Relaxed structures from a DFT study of an O vacancy holding one H in amorphous Ga2O3

They can include metastable forms and reference structures, such as a clean host or a free molecule. Learned potentials proposed many of the starting structures, and made any amorphous part.

A periodic cell (Ga72HO107, charge +1), relaxed in r2SCAN:
180
Lattice="12.8193 0 0 0 12.8193 0 0 0 12.8193" pbc="T T T"
O 3.771 8.048 0.072
O 12.039 9.688 0.082
Ga 8.242 9.354 0.163
O 10.609 2.288 0.283
O 2.722 12.64 0.259
Ga 11.518 3.873 0.419
O 8.151 3.933 0.487
O 1.719 9.816 0.57
O 5.723 0.083 0.707
Ga 6.469 1.755 0.705
O 8.123 11.148 0.723
Ga 1.602 1.202 0.761
H 8.819 4.542 0.846
Ga 4.512 6.512 0.814
O 10.476 12.228 0.878
Ga 1.85 4.689 0.976
O 0.461 7.329 0.979
Ga 3.152 10.973 1.026
Ga 11.458 6.839 1.333
O 8.396 8.119 1.427
O 0.082 0.366 1.459
O 2.018 2.849 1.531
Ga 11.162 1.084 1.581
O 10.869 5.119 1.675
Ga 0.196 9.152 1.766
O 3.526 5.426 1.901
Ga 7.358 6.746 1.966
O 5.602 7.546 2.026
O 4.831 10.631 2.033
Ga 9.068 11.991 2.169
O 6.463 2.576 2.313
O 12.019 2.866 2.424
Ga 7.144 4.316 2.447
O 11.45 8.214 2.523
Ga 5.533 12.319 2.59
O 0.987 5.058 2.66
O 12.407 10.571 2.83
O 2.387 11.348 2.817
O 9.827 0.804 2.934
O 4.34 0.98 2.904
O 1.549 8.446 3.042
Ga 5.407 9.152 2.987
Ga 0.516 12.168 3.016
Ga 1.019 3.027 3.101
O 7.321 12.255 3.077
Ga 10.761 3.945 3.362
O 8.822 3.993 3.352
O 1.615 0.974 3.487
Ga 1.383 6.66 3.549
O 9.45 10.751 3.512
Ga 5.029 2.571 3.61
Ga 4.015 5.192 3.685
Ga 10.911 9.559 3.72
O 5.72 4.476 3.777
O 7.841 6.659 3.82
O 6.935 9.441 4.028
Ga 2.402 9.75 4.001
Ga 3.158 12.799 4.098
O 3.385 3.479 4.186
O 4.115 8.994 4.299
O 12.396 0.021 4.549
Ga 7.816 11.048 4.46
O 2.943 6.368 4.586
O 4.837 12.009 4.556
Ga 9.718 1.248 4.737
Ga 8.758 5.307 4.667
O 10.625 5.396 4.68
Ga 8.088 8.178 4.786
O 9.904 8.292 4.845
O 10.924 2.693 4.873
O 0.895 3.081 4.964
O 0.44 6.852 5.182
O 1.822 10.936 5.204
Ga 0.826 1.162 5.327
O 5.729 2.054 5.267
O 11.636 10.012 5.439
Ga 5.814 0.269 5.698
O 2.553 0.658 5.839
O 8.403 2.093 5.752
Ga 2.494 3.549 5.827
Ga 11.688 6.27 5.906
Ga 11.707 11.79 5.89
O 7.399 12.198 5.857
O 10.051 12.622 5.929
O 7.73 4.926 6.101
Ga 4.272 8.678 6.128
Ga 6.748 3.312 6.181
O 8.572 9.992 6.291
Ga 1.926 6.807 6.391
O 7.336 7.661 6.436
O 2.461 8.609 6.449
Ga 11.676 3.162 6.478
Ga 10.362 9.181 6.533
O 5.482 9.868 6.82
O 0.011 1.78 6.947
O 5.353 4.528 6.873
O 12.414 4.793 6.858
O 2.42 5.054 6.95
Ga 6.432 6.1 7
Ga 1.583 10.544 6.956
O 4.809 7.242 7.225
O 10.827 7.401 7.152
Ga 8.778 11.752 7.215
O 0.163 11.87 7.228
O 3.188 2.702 7.347
O 4.998 0.253 7.412
Ga 7.192 9.28 7.409
Ga 8.892 2.059 7.528
Ga 3.193 0.81 7.575
O 7.289 2.836 7.939
O 10.395 3.071 7.859
O 10.458 10.564 7.909
O 3.112 11.248 7.884
Ga 5.21 11.324 7.942
Ga 3.949 4.26 8.093
O 0.899 6.888 8.081
O 8.956 0.415 8.345
O 7.188 11.113 8.319
Ga 0.517 5.128 8.515
O 0.679 9.831 8.487
Ga 0.243 1.208 8.672
O 6.787 5.803 8.845
Ga 12.051 11.041 8.817
Ga 10.779 6.889 8.927
Ga 4.283 7.406 9.005
O 2.023 0.813 9.082
Ga 6.756 3.959 9.246
O 7.5 8.774 9.177
O 11.762 0.073 9.255
O 11.59 5.272 9.321
Ga 0.891 8.22 9.341
O 2.896 8.552 9.346
O 3.836 5.676 9.353
O 5.005 3.341 9.508
Ga 3.09 10.363 9.521
O 12.603 2.719 9.711
Ga 10.927 3.564 9.675
O 4.963 10.598 9.662
Ga 10.085 0.483 9.79
O 1.576 4.613 9.896
O 9.241 6.752 9.876
O 11.771 8.122 9.851
Ga 7.27 7.153 10.089
Ga 6.887 10.353 10.072
O 9.802 2.203 10.307
O 5.387 7.758 10.417
O 2 11.249 10.717
O 7.691 3.813 10.792
O 12.058 10.81 10.763
O 4.198 0.647 10.904
Ga 2.35 0.235 10.968
Ga 3.27 5.136 11.012
O 6.765 11.999 11.024
Ga 4.526 2.472 11.062
Ga 1.073 3.216 11.053
O 9.61 12.182 11.114
O 1.1 8.473 11.191
Ga 9.481 5.983 11.529
Ga 11.211 8.572 11.549
O 3.004 3.373 11.556
O 10.333 4.343 11.624
O 1.174 1.432 11.738
O 7.658 6.339 11.816
Ga 5 8.947 11.817
O 6.817 9.365 11.784
O 9.675 9.603 11.813
Ga 0.761 10.244 11.757
Ga 9.086 2.761 11.944
Ga 5.139 12.181 11.908
Ga 6.682 4.67 12.12
O 5.024 5.511 12.159
O 4.248 10.609 12.23
Ga 10.785 11.142 12.204
Ga 8.13 12.393 12.177
O 5.71 2.936 12.372
O 2.343 5.915 12.415
O 10.729 7.019 12.446
O 0.376 4.093 12.593
O 8.06 1.329 12.669
Ga 1.895 7.726 12.669

A periodic cell (Ga72HO107, charge +1), relaxed in HSE06:
180
Lattice="12.8193 0 0 0 12.8193 0 0 0 12.8193" pbc="T T T"
O 3.766 8.037 0.058
O 12.043 9.69 0.072
Ga 8.236 9.37 0.151
O 10.604 2.302 0.293
O 2.716 12.64 0.269
Ga 11.505 3.889 0.412
O 8.144 3.941 0.478
O 1.717 9.822 0.573
O 5.724 0.093 0.705
Ga 6.468 1.763 0.699
O 8.134 11.162 0.71
Ga 1.595 1.2 0.758
H 8.801 4.55 0.842
Ga 4.509 6.513 0.815
O 10.481 12.235 0.871
Ga 1.845 4.688 0.985
O 0.454 7.341 0.971
Ga 3.146 10.977 1.031
Ga 11.456 6.85 1.33
O 8.375 8.126 1.401
O 0.079 0.383 1.476
O 2.003 2.847 1.532
Ga 11.158 1.091 1.579
O 10.888 5.13 1.679
Ga 0.195 9.155 1.765
O 3.528 5.424 1.897
Ga 7.348 6.763 1.965
O 5.591 7.559 2.027
O 4.822 10.638 2.044
Ga 9.075 11.992 2.162
O 6.464 2.588 2.303
O 12.01 2.874 2.438
Ga 7.142 4.324 2.448
O 11.443 8.226 2.513
Ga 5.537 12.324 2.584
O 0.997 5.061 2.665
O 12.409 10.573 2.826
O 2.386 11.35 2.834
O 9.837 0.797 2.938
O 4.357 0.991 2.904
O 1.54 8.44 3.049
Ga 5.395 9.159 2.997
Ga 0.517 12.167 3.021
Ga 1.001 3.028 3.096
O 7.323 12.251 3.063
O 8.827 4.013 3.347
Ga 10.759 3.954 3.368
O 1.618 0.973 3.486
O 9.443 10.75 3.501
Ga 5.049 2.577 3.617
Ga 1.393 6.657 3.562
Ga 4.016 5.185 3.675
Ga 10.905 9.562 3.716
O 5.721 4.48 3.768
O 7.847 6.672 3.814
O 6.93 9.445 4.029
Ga 2.394 9.746 4.004
Ga 3.169 -0.001 4.078
O 3.409 3.478 4.196
O 4.107 8.998 4.309
Ga 7.813 11.052 4.444
O 4.841 12.027 4.546
O 12.412 0.019 4.558
O 2.953 6.361 4.578
Ga 9.733 1.246 4.739
Ga 8.759 5.322 4.66
O 10.624 5.396 4.693
Ga 8.08 8.186 4.79
O 9.892 8.303 4.845
O 10.927 2.698 4.881
O 0.915 3.074 4.959
O 0.447 6.828 5.193
O 1.781 10.891 5.216
Ga 0.841 1.16 5.323
O 5.755 2.053 5.268
O 11.617 10.017 5.43
Ga 5.819 0.267 5.697
O 2.557 0.637 5.833
O 8.418 2.088 5.751
Ga 2.504 3.559 5.82
O 7.402 12.192 5.847
Ga 11.695 6.256 5.92
Ga 11.713 11.787 5.89
O 10.057 12.619 5.926
O 7.73 4.932 6.087
Ga 4.27 8.663 6.135
Ga 6.765 3.313 6.185
O 8.569 9.989 6.303
Ga 1.924 6.793 6.404
O 7.331 7.664 6.434
Ga 11.687 3.149 6.483
O 2.47 8.578 6.47
Ga 10.359 9.181 6.528
O 5.474 9.859 6.823
O 0.028 1.776 6.945
O 5.374 4.523 6.886
O 12.42 4.78 6.873
O 2.449 5.056 6.94
Ga 6.442 6.099 7.006
Ga 1.577 10.537 6.968
O 4.825 7.24 7.24
O 10.832 7.401 7.153
Ga 8.777 11.746 7.208
O 0.153 11.855 7.237
O 3.193 2.705 7.336
O 4.987 0.236 7.4
Ga 7.185 9.281 7.409
Ga 8.9 2.047 7.522
Ga 3.196 0.822 7.562
O 7.313 2.844 7.937
O 10.408 3.045 7.859
O 10.461 10.556 7.908
O 3.109 11.22 7.886
Ga 5.194 11.312 7.939
Ga 3.961 4.258 8.087
O 0.893 6.877 8.093
O 8.966 0.407 8.34
O 7.174 11.113 8.315
Ga 0.489 5.133 8.542
O 0.678 9.826 8.496
Ga 0.247 1.204 8.671
O 6.799 5.799 8.846
Ga 12.047 11.039 8.818
Ga 10.773 6.9 8.929
Ga 4.279 7.392 9.012
O 2.028 0.802 9.07
Ga 6.761 3.957 9.243
O 7.484 8.778 9.175
O 11.764 0.076 9.252
O 11.558 5.267 9.313
Ga 0.893 8.217 9.344
O 3.833 5.662 9.361
O 2.896 8.541 9.353
O 5.015 3.332 9.498
Ga 3.083 10.351 9.522
O 12.611 2.72 9.707
Ga 10.93 3.55 9.668
O 4.953 10.598 9.662
Ga 10.089 0.484 9.787
O 1.552 4.629 9.916
O 9.241 6.771 9.881
O 11.776 8.109 9.868
Ga 7.266 7.156 10.085
Ga 6.87 10.355 10.064
O 9.813 2.202 10.315
O 5.385 7.759 10.416
O 2.01 11.246 10.725
O 7.684 3.81 10.793
O 12.064 10.822 10.766
O 4.196 0.648 10.918
Ga 2.354 0.232 10.963
Ga 3.26 5.134 11.018
O 6.761 11.994 11.027
Ga 4.53 2.472 11.053
Ga 1.071 3.218 11.059
O 9.613 12.192 11.114
O 1.11 8.476 11.191
O 3.005 3.368 11.53
Ga 9.475 5.989 11.526
O 10.326 4.351 11.628
Ga 11.206 8.573 11.556
O 1.185 1.43 11.735
O 7.654 6.333 11.8
Ga 4.997 8.947 11.815
O 6.81 9.372 11.776
O 9.681 9.611 11.817
Ga 0.762 10.24 11.755
Ga 9.083 2.768 11.944
Ga 5.139 12.181 11.913
Ga 6.678 4.672 12.117
O 5.02 5.507 12.168
O 4.257 10.609 12.243
Ga 10.786 11.146 12.199
Ga 8.13 12.403 12.165
O 5.707 2.935 12.364
O 2.336 5.908 12.423
O 10.716 7.024 12.449
O 0.37 4.081 12.601
O 8.054 1.336 12.658
Ga 1.89 7.721 12.667
